Relaxed surfaces of Mo3Ge (Pm-3n)

Miller indices refer to the conventional cell with roughly a = 4.9 Å. A slab's termination, or an adsorbate's site, needn't be the most stable one. Unless it was free, the lattice is the bulk crystal's, which may come from another functional.

A (100) slab (12 Ge and 36 Mo atoms), relaxed in PBEsol:
48
Lattice="6.9407 0 0 0 6.9407 0 0 0 29.3035" pbc="T T F"
Mo 1.735 1.735 7.548
Ge 3.552 3.552 8.345
Ge 6.859 6.859 8.345
Mo 4.296 0.929 8.68
Mo 6.115 2.541 8.68
Mo 0.929 4.296 8.68
Mo 2.541 6.115 8.68
Mo 5.206 5.206 9.552
Mo 1.735 1.735 9.786
Mo 6.105 0.878 10.974
Mo 4.306 2.592 10.974
Ge 6.911 3.5 11.006
Mo 2.592 4.306 10.974
Mo 0.878 6.105 10.974
Ge 3.5 6.911 11.006
Mo 5.206 5.206 12.092
Mo 1.735 1.735 12.258
Mo 4.337 0.865 13.439
Mo 6.074 2.605 13.439
Ge 3.481 3.481 13.415
Mo 0.865 4.337 13.439
Mo 2.605 6.074 13.439
Ge 6.93 6.93 13.415
Mo 5.206 5.206 14.625
Mo 1.735 1.735 14.679
Ge 3.46 0.011 15.888
Mo 6.076 0.866 15.865
Mo 4.335 2.604 15.865
Ge 0.011 3.46 15.888
Mo 2.604 4.335 15.865
Mo 0.866 6.076 15.865
Mo 5.206 5.206 17.046
Mo 1.735 1.735 17.211
Ge 0.03 0.03 18.297
Mo 4.349 0.836 18.33
Mo 6.062 2.634 18.33
Ge 3.441 3.441 18.297
Mo 0.836 4.349 18.33
Mo 2.634 6.062 18.33
Mo 5.206 5.206 19.518
Mo 1.735 1.735 19.752
Mo 6.012 0.826 20.623
Mo 4.399 2.645 20.623
Mo 2.645 4.399 20.623
Mo 0.826 6.012 20.623
Ge 3.388 0.082 20.958
Ge 0.082 3.388 20.958
Mo 5.206 5.206 21.755

A (100) slab (6 Ge and 18 Mo atoms), relaxed in PBEsol with the first 8 atoms held:
24
Lattice="4.9078 0 0 0 4.9078 0 0 0 28.0765" pbc="T T F"
Mo 1.227 0 12.198
Mo 3.681 0 12.198
Ge 2.454 2.454 12.198
Mo 0 2.454 13.425
Ge 0 0 14.652
Mo 2.454 1.227 14.652
Mo 2.454 3.681 14.652
Mo 0 2.454 15.879
Ge 2.454 2.454 7.255
Mo 1.245 0 7.51
Mo 3.663 0 7.51
Mo 0 2.454 8.349
Ge 0 0 9.798
Mo 2.454 1.24 9.769
Mo 2.454 3.668 9.769
Mo 0 2.454 10.876
Mo 1.217 0 17.143
Mo 3.691 0 17.143
Ge 2.454 2.454 17.102
Mo 0 2.454 18.35
Mo 2.454 1.219 19.503
Mo 2.454 3.689 19.503
Ge 0 0 19.797
Mo 0 2.454 20.629

A (110) slab (6 Ge and 18 Mo atoms), relaxed in PBEsol:
24
Lattice="4.9078 0 0 0 6.9407 0 0 0 24.9911" pbc="T T F"
Ge 2.454 6.885 7.414
Mo 0 6.313 8.198
Mo 2.454 4.281 8.261
Mo 1.247 1.705 9.126
Mo 3.661 1.705 9.126
Mo 0 4.355 9.694
Mo 2.454 5.988 9.904
Ge 2.454 3.465 10.791
Ge 0 6.908 10.792
Mo 2.454 0.88 11.643
Mo 0 2.632 11.602
Mo 1.227 5.203 12.496
Mo 3.681 5.203 12.496
Mo 0 0.88 13.348
Mo 2.454 2.632 13.39
Ge 0 3.465 14.2
Ge 2.454 6.908 14.199
Mo 0 5.988 15.087
Mo 2.454 4.355 15.297
Mo 1.207 1.705 15.865
Mo 3.701 1.705 15.865
Mo 0 4.281 16.73
Mo 2.454 6.313 16.793
Ge 0 6.885 17.577

A (211) slab (12 Ge and 36 Mo atoms), relaxed in PBEsol:
48
Lattice="6.9407 0 0 0 8.5006 0 0 0 25.5999" pbc="T T F"
Mo 1.03 2.214 7.53
Mo 5.911 6.464 7.53
Ge 3.59 1.363 7.711
Ge 3.35 5.613 7.711
Mo 5.279 3.526 7.825
Mo 1.662 7.777 7.825
Mo 6.217 0.816 8.329
Mo 0.723 5.066 8.329
Mo 2.542 3.543 9.266
Mo 4.399 7.793 9.266
Mo 1.803 0.667 9.76
Ge 6.927 2.856 9.839
Mo 5.138 4.917 9.76
Ge 0.013 7.106 9.839
Mo 4.291 2.133 10.301
Mo 2.65 6.383 10.301
Mo 6.075 0.73 11.283
Mo 0.866 4.98 11.283
Mo 1.738 2.11 11.817
Ge 3.452 4.234 11.785
Mo 5.203 6.36 11.817
Ge 3.488 8.484 11.785
Mo 6.063 3.562 12.295
Mo 0.877 7.813 12.295
Mo 4.348 2.105 13.305
Mo 2.593 6.355 13.305
Ge 0.018 1.433 13.814
Mo 1.732 3.557 13.783
Ge 6.923 5.684 13.814
Mo 5.209 7.808 13.783
Mo 2.605 0.687 14.317
Mo 4.336 4.937 14.317
Mo 6.12 3.534 15.299
Mo 0.821 7.785 15.299
Mo 5.273 0.75 15.84
Ge 3.484 2.811 15.761
Mo 1.668 5 15.84
Ge 3.457 7.062 15.761
Mo 0.928 2.124 16.334
Mo 6.012 6.374 16.334
Mo 2.747 0.601 17.271
Mo 4.194 4.851 17.271
Mo 5.132 2.141 17.775
Mo 1.808 6.391 17.775
Ge 0.12 0.054 17.889
Ge 6.821 4.304 17.889
Mo 2.441 3.453 18.07
Mo 4.5 7.704 18.07

A (210) slab (20 Ge and 60 Mo atoms), relaxed in PBEsol:
80
Lattice="4.9078 0 0 0 21.9485 0 0 0 25.5542" pbc="T T F"
Ge 0 21.92 7.43
Mo 0 4.55 8.081
Mo 0 15.458 8.084
Ge 2.454 3.258 8.21
Ge 2.454 14.194 8.156
Mo 2.454 0.451 8.349
Mo 2.454 5.922 8.446
Mo 2.454 11.445 8.479
Mo 2.454 16.885 8.479
Mo 1.216 8.811 8.57
Mo 3.691 8.811 8.57
Mo 1.213 19.835 8.555
Mo 3.695 19.835 8.555
Mo 0 2.283 8.893
Mo 0 13.268 8.947
Ge 0 17.624 9.389
Ge 0 6.657 9.456
Mo 0 10.985 9.906
Mo 0 0.048 10.09
Mo 2.454 1.648 10.485
Mo 2.454 12.645 10.523
Mo 1.23 4.395 10.573
Mo 3.678 4.395 10.573
Mo 2.454 7.105 10.58
Ge 2.454 9.876 10.648
Mo 1.234 15.355 10.569
Mo 3.673 15.355 10.569
Mo 2.454 18.075 10.574
Ge 2.454 20.869 10.646
Mo 0 8.83 11.158
Mo 0 19.779 11.153
Ge 0 2.206 11.64
Ge 0 13.148 11.653
Mo 0 6.592 12.226
Mo 0 17.557 12.214
Mo 2.454 2.751 12.739
Mo 1.229 0.005 12.791
Mo 3.679 0.005 12.791
Ge 2.454 5.487 12.777
Mo 2.454 8.223 12.816
Mo 1.229 10.969 12.763
Mo 3.679 10.969 12.763
Mo 2.454 13.721 12.769
Ge 2.454 16.461 12.777
Mo 2.454 19.202 12.785
Mo 0 4.382 13.328
Mo 0 15.366 13.341
Ge 0 8.768 13.915
Ge 0 19.774 13.901
Mo 0 2.144 14.396
Mo 0 13.144 14.402
Ge 2.454 1.098 14.906
Ge 2.454 12.053 14.908
Mo 2.454 3.87 14.974
Mo 1.23 6.579 14.982
Mo 3.678 6.579 14.982
Mo 2.454 14.847 14.98
Mo 1.234 17.568 14.986
Mo 3.673 17.568 14.986
Mo 2.454 20.278 15.031
Mo 2.454 9.326 15.069
Mo 0 10.926 15.465
Mo 0 21.938 15.648
Ge 0 4.317 16.099
Ge 0 15.298 16.165
Mo 0 19.655 16.607
Mo 0 8.691 16.662
Mo 1.216 2.163 16.984
Mo 3.691 2.163 16.984
Mo 1.213 13.088 16.999
Mo 3.695 13.088 16.999
Mo 2.454 5.052 17.108
Mo 2.454 16.038 17.076
Mo 2.454 21.478 17.075
Mo 2.454 10.524 17.205
Ge 2.454 7.717 17.344
Ge 2.454 18.729 17.398
Mo 0 6.425 17.473
Mo 0 17.465 17.471
Ge 0 11.003 18.124

A (111) slab (16 Ge and 48 Mo atoms), relaxed in PBEsol:
64
Lattice="6.9407 0 0 0 12.0217 0 0 0 25.9141" pbc="T T F"
Mo 0.643 10.45 7.542
Mo 5.256 0.248 7.559
Mo 1.046 1.386 7.551
Ge 3.524 2.197 7.936
Ge 0 7.944 7.999
Mo 6.208 2.435 8.725
Mo 1.651 4.042 8.739
Mo 5.182 10.186 8.717
Mo 2.497 11.459 8.653
Mo 6.021 5.399 8.825
Mo 2.724 8.551 8.755
Ge 3.428 6.021 9.336
Ge 0.02 12.012 9.568
Mo 4.275 0.52 10.133
Mo 1.791 2.071 10.118
Mo 4.377 3.519 10.109
Mo 0.806 6.466 10.067
Mo 5.182 8.049 10.086
Mo 0.916 9.428 10.102
Ge 3.465 10.029 10.83
Ge 0.011 4.003 10.859
Mo 6.044 1.509 11.54
Mo 2.638 4.546 11.53
Mo 5.16 6.032 11.511
Mo 2.615 7.48 11.54
Mo 1.755 0.005 11.569
Mo 6.067 10.479 11.552
Ge 6.935 7.983 12.213
Ge 3.475 2.039 12.254
Mo 1.736 10.002 12.95
Mo 0.881 2.498 12.954
Mo 5.206 4.024 12.965
Mo 0.843 5.504 12.953
Mo 4.314 8.521 12.961
Mo 4.352 11.528 12.96
Ge 3.465 6.043 13.701
Ge 0.004 11.986 13.66
Mo 5.225 1.998 14.345
Mo 2.574 0.495 14.374
Mo 2.597 3.547 14.362
Mo 6.085 6.545 14.374
Mo 1.69 7.993 14.403
Mo 6.108 9.479 14.384
Ge 6.935 3.996 15.084
Ge 3.481 10.022 15.055
Mo 0.805 1.483 15.781
Mo 4.386 4.598 15.812
Mo 1.712 5.977 15.829
Mo 4.277 7.559 15.847
Mo 0.906 10.506 15.805
Mo 5.261 11.954 15.796
Ge 3.49 2.013 16.346
Ge 6.898 8.005 16.578
Mo 2.55 8.627 17.09
Mo 1.712 3.839 17.197
Mo 6.194 5.474 17.159
Mo 5.122 9.983 17.175
Mo 2.737 11.591 17.189
Mo 5.968 2.566 17.261
Ge 3.471 6.082 17.915
Ge 0.054 11.828 17.978
Mo 4.516 0.618 18.363
Mo 1.786 1.756 18.356
Mo 4.114 3.575 18.373

A (310) slab (28 Ge and 84 Mo atoms), relaxed in PBEsol:
112
Lattice="4.9078 0 0 0 31.0398 0 0 0 25.4439" pbc="T T F"
Mo 1.227 28.716 7.638
Mo 3.681 28.716 7.638
Mo 2.454 0.301 7.83
Ge 2.454 3.028 7.831
Mo 2.454 16.086 7.789
Ge 2.454 18.736 7.78
Mo 0 4.28 7.927
Mo 0 19.919 7.922
Ge 0 10.76 8.125
Ge 0 26.378 8.155
Mo 0 1.999 8.517
Mo 2.454 5.639 8.507
Mo 0 17.621 8.456
Mo 2.454 21.283 8.54
Mo 1.207 8.53 8.955
Mo 3.701 8.53 8.955
Mo 2.454 11.089 9.098
Mo 1.215 24.163 9.099
Mo 3.693 24.163 9.099
Ge 2.454 13.863 9.213
Mo 0 15.234 9.169
Mo 2.454 26.729 9.219
Mo 0 30.671 9.203
Ge 0 6.241 9.508
Ge 0 21.86 9.553
Ge 2.454 29.478 9.798
Mo 0 12.849 9.851
Mo 2.454 16.768 9.943
Mo 2.454 1.187 10.013
Mo 0 28.366 10.167
Mo 1.235 3.853 10.389
Mo 3.673 3.853 10.389
Mo 1.236 19.446 10.371
Mo 3.672 19.446 10.371
Mo 2.454 6.537 10.741
Mo 0 10.498 10.765
Mo 2.454 22.119 10.802
Mo 0 26.044 10.946
Ge 0 17.111 11.109
Ge 0 1.531 11.19
Ge 2.454 9.305 11.152
Mo 2.454 12.037 11.345
Ge 2.454 24.885 11.339
Mo 0 8.147 11.528
Mo 2.454 27.53 11.632
Mo 0 23.696 11.657
Mo 1.242 14.743 11.765
Mo 3.665 14.743 11.765
Mo 1.225 30.27 12.029
Mo 3.682 30.27 12.029
Mo 0 5.815 12.299
Mo 2.454 17.485 12.31
Mo 0 21.341 12.325
Mo 2.454 1.942 12.378
Ge 0 12.433 12.568
Ge 2.454 4.656 12.722
Ge 2.454 20.176 12.722
Ge 0 27.919 12.876
Mo 0 3.497 13.145
Mo 2.454 7.37 13.066
Mo 0 19.011 13.119
Mo 2.454 22.866 13.134
Mo 1.225 10.082 13.415
Mo 3.682 10.082 13.415
Mo 1.242 25.609 13.679
Mo 3.665 25.609 13.679
Mo 2.454 12.822 13.812
Mo 0 16.655 13.787
Mo 0 1.165 13.916
Ge 2.454 15.467 14.105
Mo 2.454 28.315 14.099
Ge 2.454 0.007 14.292
Ge 0 7.781 14.254
Ge 0 23.241 14.335
Mo 0 14.308 14.498
Mo 2.454 18.232 14.642
Mo 2.454 2.775 14.703
Mo 0 29.854 14.679
Mo 1.235 5.459 15.055
Mo 3.673 5.459 15.055
Mo 1.236 20.906 15.073
Mo 3.672 20.906 15.073
Mo 0 11.985 15.277
Mo 2.454 8.125 15.431
Mo 2.454 23.584 15.501
Ge 2.454 10.874 15.646
Mo 0 27.503 15.593
Ge 0 3.071 15.936
Ge 0 18.492 15.891
Mo 0 9.681 16.24
Mo 2.454 13.622 16.225
Ge 2.454 26.488 16.231
Mo 1.215 16.189 16.345
Mo 3.693 16.189 16.345
Mo 0 25.117 16.275
Mo 2.454 29.262 16.346
Mo 1.207 0.782 16.489
Mo 3.701 0.782 16.489
Mo 2.454 3.673 16.937
Mo 0 7.313 16.926
Mo 2.454 19.069 16.904
Mo 0 22.73 16.988
Ge 0 13.974 17.289
Ge 0 29.591 17.319
Mo 0 5.032 17.517
Mo 0 20.433 17.522
Ge 2.454 6.284 17.613
Mo 2.454 9.011 17.614
Ge 2.454 21.616 17.664
Mo 2.454 24.265 17.655
Mo 1.227 11.635 17.806
Mo 3.681 11.635 17.806

A (321) slab (16 Ge and 48 Mo atoms), relaxed in PBEsol with the first 24 atoms held:
64
Lattice="8.5006 0 0 2.8335 10.6021 0 0 0 25.0734" pbc="T T F"
Mo 7.792 4.733 10.897
Mo 6.375 7.384 10.897
Mo 2.125 1.136 11.225
Mo 3.542 6.437 11.225
Ge 4.25 9.088 11.225
Ge 8.501 9.088 11.225
Mo 7.792 0.189 11.553
Mo 6.375 2.84 11.553
Mo 4.959 0.947 12.209
Mo 3.542 3.597 12.209
Mo 0.708 2.651 12.537
Ge 1.417 5.301 12.537
Ge 5.667 5.301 12.537
Mo 2.125 7.952 12.537
Mo 7.792 7.005 12.865
Mo 6.375 9.655 12.865
Mo 4.959 7.762 13.52
Mo 3.542 10.413 13.52
Ge 2.834 1.515 13.848
Ge 7.084 1.515 13.848
Mo 7.792 4.165 13.848
Mo 9.209 9.466 13.848
Mo 4.959 3.218 14.176
Mo 3.542 5.869 14.176
Ge 9.849 9.908 7.414
Mo 7.997 1.77 7.508
Mo 4.937 1.07 7.719
Mo 3.572 3.7 7.879
Mo 9.119 4.276 8.293
Mo 2.197 1.87 8.364
Ge 7.024 6.012 8.525
Ge 2.77 6.159 8.549
Mo 6.445 3.249 8.599
Mo 7.913 8.573 8.664
Mo 4.917 7.801 9.008
Mo 3.567 10.491 9.018
Mo 6.312 0.593 9.598
Mo 10.647 8.586 9.612
Mo 6.405 10.155 9.746
Mo 4.966 4.903 9.892
Ge 4.229 2.275 9.981
Ge 8.518 2.284 9.989
Mo 2.083 4.067 10.223
Mo 9.186 6.648 10.236
Mo 2.116 3.944 14.854
Mo 9.241 6.562 14.852
Mo 4.891 0.45 15.136
Ge 2.814 8.331 15.088
Ge 7.054 8.354 15.087
Mo 6.387 5.694 15.174
Mo 0.682 2.022 15.432
Mo 4.971 10.11 15.611
Mo 7.713 0.127 16.033
Mo 6.473 2.756 16.139
Mo 3.531 1.964 16.412
Ge 4.284 4.574 16.49
Mo 4.845 7.332 16.454
Ge 8.568 4.45 16.553
Mo 9.097 8.792 16.715
Mo 2.194 6.35 16.774
Mo 7.69 6.9 17.168
Mo 6.477 9.505 17.384
Mo 3.471 8.89 17.527
Ge 5.61 0.688 17.644

A (221) slab (28 Ge and 84 Mo atoms), relaxed in PBEsol:
112
Lattice="10.9742 0 0 -4.3897 13.1691 0 0 0 26.0316" pbc="T T F"
Ge 1.058 0.297 7.433
Mo 5.424 12.098 7.469
Mo 7.807 5.534 7.551
Mo 7.602 0.61 7.937
Mo 5.399 7.257 7.972
Ge 2.198 4.406 8.116
Ge -0.005 10.944 8.13
Mo -0.488 4.191 8.198
Mo 5.166 4.387 8.204
Mo -2.707 10.859 8.163
Mo 2.883 10.966 8.187
Mo 9.746 1.408 8.599
Mo 7.51 8.059 8.614
Ge 5.446 1.819 8.85
Mo 7.714 3.563 8.849
Mo 5.494 10.15 8.84
Mo 3.248 0.268 8.918
Ge 3.21 8.416 8.859
Mo 1.032 6.818 8.982
Mo 1.051 2.172 9.37
Mo -1.181 8.74 9.392
Mo -1.573 5.852 9.615
Mo 3.883 5.788 9.675
Mo 1.657 12.373 9.696
Mo -3.809 12.361 9.768
Ge 6.62 5.857 9.869
Ge 4.402 12.415 9.878
Mo 3.257 2.892 10.137
Mo 1.032 9.472 10.141
Mo 1.134 4.983 10.535
Mo -1.086 11.586 10.51
Mo 7.64 1.674 10.565
Ge 9.86 3.313 10.586
Mo 5.424 8.27 10.562
Ge 7.667 9.872 10.589
Mo 5.488 3.627 10.953
Mo 3.27 10.206 10.973
Mo 2.76 7.321 11.348
Ge 2.203 0.723 11.376
Mo 4.962 0.744 11.352
Mo 10.444 0.736 11.401
Ge 0.003 7.311 11.391
Mo 8.273 7.298 11.384
Mo 7.685 4.376 11.793
Mo 5.477 10.95 11.81
Mo 1.102 3.107 12.202
Ge 3.308 4.76 12.163
Mo 5.475 6.424 12.207
Mo -1.105 9.698 12.195
Ge 1.091 11.337 12.176
Mo 3.272 13.014 12.214
Mo -1.095 5.128 12.611
Mo -3.306 11.71 12.623
Mo 3.835 2.192 12.997
Ge 6.585 2.195 13.016
Mo 9.334 2.198 13.034
Mo 1.636 8.778 13.009
Ge 4.39 8.779 13.016
Mo 7.143 8.781 13.023
Mo 1.111 5.849 13.409
Mo -1.1 12.431 13.42
Mo 1.093 1.282 13.83
Mo 5.508 4.545 13.818
Mo -1.09 7.861 13.836
Mo 3.305 11.135 13.824
Ge 7.688 6.222 13.856
Ge 5.472 12.798 13.868
Mo 5.484 0.013 14.239
Mo 3.303 6.609 14.222
Mo 2.725 3.654 14.631
Ge -2.198 10.248 14.64
Mo 0.507 10.261 14.648
Mo 8.207 3.646 14.679
Ge -0.008 3.666 14.655
Mo 6.02 10.237 14.683
Mo 7.681 0.762 15.078
Mo 5.509 7.352 15.058
Ge 3.309 1.077 15.445
Ge 1.112 7.687 15.442
Mo 5.529 2.715 15.467
Mo -1.109 5.973 15.521
Mo 3.356 9.289 15.47
Mo -3.329 12.576 15.497
Mo 9.912 1.498 15.894
Mo 7.748 8.087 15.891
Ge 4.378 5.144 16.154
Ge 2.159 11.702 16.162
Mo 1.614 5.198 16.264
Mo 7.122 5.186 16.336
Mo -0.622 11.707 16.416
Mo 4.897 11.771 16.357
Mo -1.014 8.819 16.64
Mo 1.143 2.218 16.662
Mo -3.227 10.741 17.049
Mo -1.053 4.122 17.114
Mo 5.455 0.827 17.183
Ge 7.723 2.571 17.182
Mo 3.286 7.409 17.192
Ge 5.569 9.142 17.172
Mo 3.423 2.982 17.432
Mo 1.269 9.5 17.418
Mo 8.003 0.002 17.828
Mo 2.683 0.199 17.833
Mo 5.896 6.593 17.845
Ge -2.19 6.615 17.902
Mo 0.512 6.7 17.868
Ge 6.581 13.153 17.915
Mo 5.567 3.78 18.095
Mo 3.38 10.302 18.06
Mo 0.972 12.025 18.48
Ge 1.137 4.093 18.598
Mo 3.355 5.461 18.562
